Relaxed structures from a DFT study of an adlayer of atomic I on Si-terminated IrSi(011) (axes b < a < c)

They can include metastable forms and reference structures, such as a clean host or a free molecule. Learned potentials proposed many of the starting structures, and made any amorphous part.

A slab (I14Ir48Si48), relaxed in rev-vdW-DF2 with the first 48 atoms held:
110
Lattice="13.176 0 0 -5.5698 11.9409 0 0 0 22.5" pbc="T T F"
Si 6.923 2.416 6
Si -0.296 2.818 6
Si 2.237 5.401 6
Si 8.194 5.803 6
Si -2.449 8.386 6
Si 3.507 8.788 6
Si 6.04 11.371 6
Si -1.179 11.774 6
Ir 0.398 0.6 6.788
Ir 4.62 2.107 6.788
Ir 8.888 3.585 6.788
Ir -0.066 5.092 6.788
Ir 4.201 6.571 6.788
Ir 8.423 8.078 6.788
Ir -0.485 9.556 6.788
Ir 3.737 11.063 6.788
Ir 6.696 0.194 7.05
Ir 10.963 1.672 7.05
Ir 2.009 3.179 7.05
Ir 6.277 4.657 7.05
Ir -2.677 6.164 7.05
Ir 1.59 7.643 7.05
Ir 5.812 9.15 7.05
Ir -3.096 10.628 7.05
Si 2.703 0.961 7.837
Si 8.66 1.364 7.837
Si 11.193 3.947 7.837
Si 3.973 4.349 7.837
Si 6.506 6.932 7.837
Si -0.713 7.334 7.837
Si 1.82 9.917 7.837
Si 7.777 10.319 7.837
Si 12.434 0.724 8.916
Si 5.215 1.126 8.916
Si 7.747 3.709 8.916
Si 0.528 4.111 8.916
Si 3.061 6.694 8.916
Si 9.018 7.096 8.916
Si -1.625 9.68 8.916
Si 4.331 10.082 8.916
Ir 10.131 0.415 9.704
Ir 1.222 1.894 9.704
Ir 5.444 3.401 9.704
Ir 9.712 4.879 9.704
Ir 0.758 6.386 9.704
Ir 5.025 7.864 9.704
Ir -3.929 9.371 9.704
Ir 0.339 10.849 9.704
Ir 7.538 1.535 9.933
Ir -2.263 11.921 9.945
Ir -1.376 3 9.966
Ir 2.849 4.509 9.953
Ir 7.126 5.98 10.007
Ir -1.834 7.497 10.042
Ir 2.454 8.967 10.048
Ir 6.646 10.478 10.005
Si 3.52 2.278 10.707
Si 9.516 2.666 10.722
Si 2.594 11.284 10.722
Si -4.517 11.595 10.709
Si -1.184 5.277 10.786
Si 4.837 5.63 10.763
Si 7.303 8.274 10.755
Si 0.18 8.625 10.775
Si 0.057 2.091 11.781
Si 8.62 5.04 11.845
Si 1.373 5.511 11.84
Si 5.138 11.384 11.825
Si 6.055 2.429 11.853
Si 3.928 7.984 11.857
Si -3.321 8.438 11.857
Si -0.794 11.005 11.858
Ir 6.76 0.204 12.522
Ir 2.081 3.276 12.489
Ir 10.962 1.726 12.574
Ir 6.312 4.699 12.631
Ir 4.112 1.291 12.731
Ir -2.628 6.207 12.708
Ir 1.613 7.72 12.715
Ir 5.865 9.179 12.659
Ir -3.101 10.699 12.691
Ir 7.452 11.751 12.746
Ir 8.374 2.769 12.794
Ir 7.915 7.268 12.814
Ir -1.027 8.758 12.799
Ir 3.228 10.218 12.768
Ir -0.546 4.304 12.857
Ir 3.726 5.764 12.868
Si 1.819 1.016 13.357
Si 4.309 3.501 13.625
Si 10.384 3.889 13.647
Si 8.851 0.58 13.656
Si -0.392 6.577 13.707
Si 5.707 6.858 13.713
Si 8.081 9.586 13.668
Si 0.958 9.999 13.653
I 11.769 0.641 14.951
I 0.89 3.288 14.969
I 7.206 3.692 14.984
I 4.492 9.524 15.004
I -1.996 10.055 15.043
I 2.471 6.583 15.065
I 9.294 6.73 15.05
I 4.095 2.853 16.166
I 8.568 0.686 16.298
I 10.531 3.683 16.296
I 1.101 9.806 16.303
I 7.938 9.857 16.304
I -0.646 6.628 16.363
I 5.813 6.601 16.356

A slab (I16Ir48Si48), relaxed in rev-vdW-DF2 with the first 48 atoms held:
112
Lattice="13.176 0 0 -5.5698 11.9409 0 0 0 22.5" pbc="T T F"
Si 6.923 2.416 6
Si -0.296 2.818 6
Si 2.237 5.401 6
Si 8.194 5.803 6
Si -2.449 8.386 6
Si 3.507 8.788 6
Si 6.04 11.371 6
Si -1.179 11.774 6
Ir 0.398 0.6 6.788
Ir 4.62 2.107 6.788
Ir 8.888 3.585 6.788
Ir -0.066 5.092 6.788
Ir 4.201 6.571 6.788
Ir 8.423 8.078 6.788
Ir -0.485 9.556 6.788
Ir 3.737 11.063 6.788
Ir 6.696 0.194 7.05
Ir 10.963 1.672 7.05
Ir 2.009 3.179 7.05
Ir 6.277 4.657 7.05
Ir -2.677 6.164 7.05
Ir 1.59 7.643 7.05
Ir 5.812 9.15 7.05
Ir -3.096 10.628 7.05
Si 2.703 0.961 7.837
Si 8.66 1.364 7.837
Si 11.193 3.947 7.837
Si 3.973 4.349 7.837
Si 6.506 6.932 7.837
Si -0.713 7.334 7.837
Si 1.82 9.917 7.837
Si 7.777 10.319 7.837
Si 12.434 0.724 8.916
Si 5.215 1.126 8.916
Si 7.747 3.709 8.916
Si 0.528 4.111 8.916
Si 3.061 6.694 8.916
Si 9.018 7.096 8.916
Si -1.625 9.68 8.916
Si 4.331 10.082 8.916
Ir 10.131 0.415 9.704
Ir 1.222 1.894 9.704
Ir 5.444 3.401 9.704
Ir 9.712 4.879 9.704
Ir 0.758 6.386 9.704
Ir 5.025 7.864 9.704
Ir -3.929 9.371 9.704
Ir 0.339 10.849 9.704
Ir 3.327 0.01 10.01
Ir 7.532 1.528 10.005
Ir -1.359 2.995 10.011
Ir 2.845 4.513 10.006
Ir 7.13 5.98 10.009
Ir -1.841 7.498 10.005
Ir 2.444 8.966 10.011
Ir 6.648 10.484 10.007
Si 3.496 2.308 10.734
Si 9.543 2.65 10.736
Si -1.191 5.293 10.734
Si 4.857 5.635 10.736
Si 7.299 8.278 10.734
Si 0.17 8.62 10.736
Si 2.613 11.263 10.734
Si -4.516 11.606 10.736
Si 0.099 2.023 11.832
Si 6.035 2.44 11.832
Si 8.589 5.009 11.832
Si 1.349 5.425 11.831
Si 3.902 7.994 11.832
Si -3.337 8.411 11.832
Si -0.784 10.979 11.832
Si 5.152 11.395 11.831
Ir 6.724 0.212 12.64
Ir 10.967 1.704 12.645
Ir 2.038 3.197 12.641
Ir 6.281 4.689 12.645
Ir -2.649 6.182 12.64
Ir 1.594 7.675 12.645
Ir 5.841 9.167 12.642
Ir -3.092 10.66 12.645
Ir 4.094 1.28 12.782
Ir 8.362 2.761 12.785
Ir -0.592 4.266 12.783
Ir 3.676 5.746 12.785
Ir 7.898 7.252 12.783
Ir -1.011 8.731 12.785
Ir 3.211 10.236 12.783
Ir 7.479 11.716 12.786
Si 8.947 0.58 13.646
Si 1.87 0.893 13.649
Si 4.259 3.565 13.648
Si 10.36 3.877 13.65
Si -0.426 6.55 13.647
Si 5.673 6.863 13.649
Si 8.062 9.535 13.649
Si 0.987 9.847 13.65
I 5.423 0.624 15
I 11.89 0.699 15.006
I 0.735 3.609 15.002
I 7.204 3.685 15.005
I 9.226 6.595 15.001
I 2.518 6.669 15.006
I 4.538 9.58 15.002
I -2.169 9.655 15.006
I 8.716 0.627 16.322
I 2.01 0.702 16.322
I 4.032 3.61 16.322
I 10.499 3.689 16.321
I -0.656 6.596 16.322
I 5.813 6.673 16.322
I 7.834 9.581 16.322
I 1.125 9.659 16.321
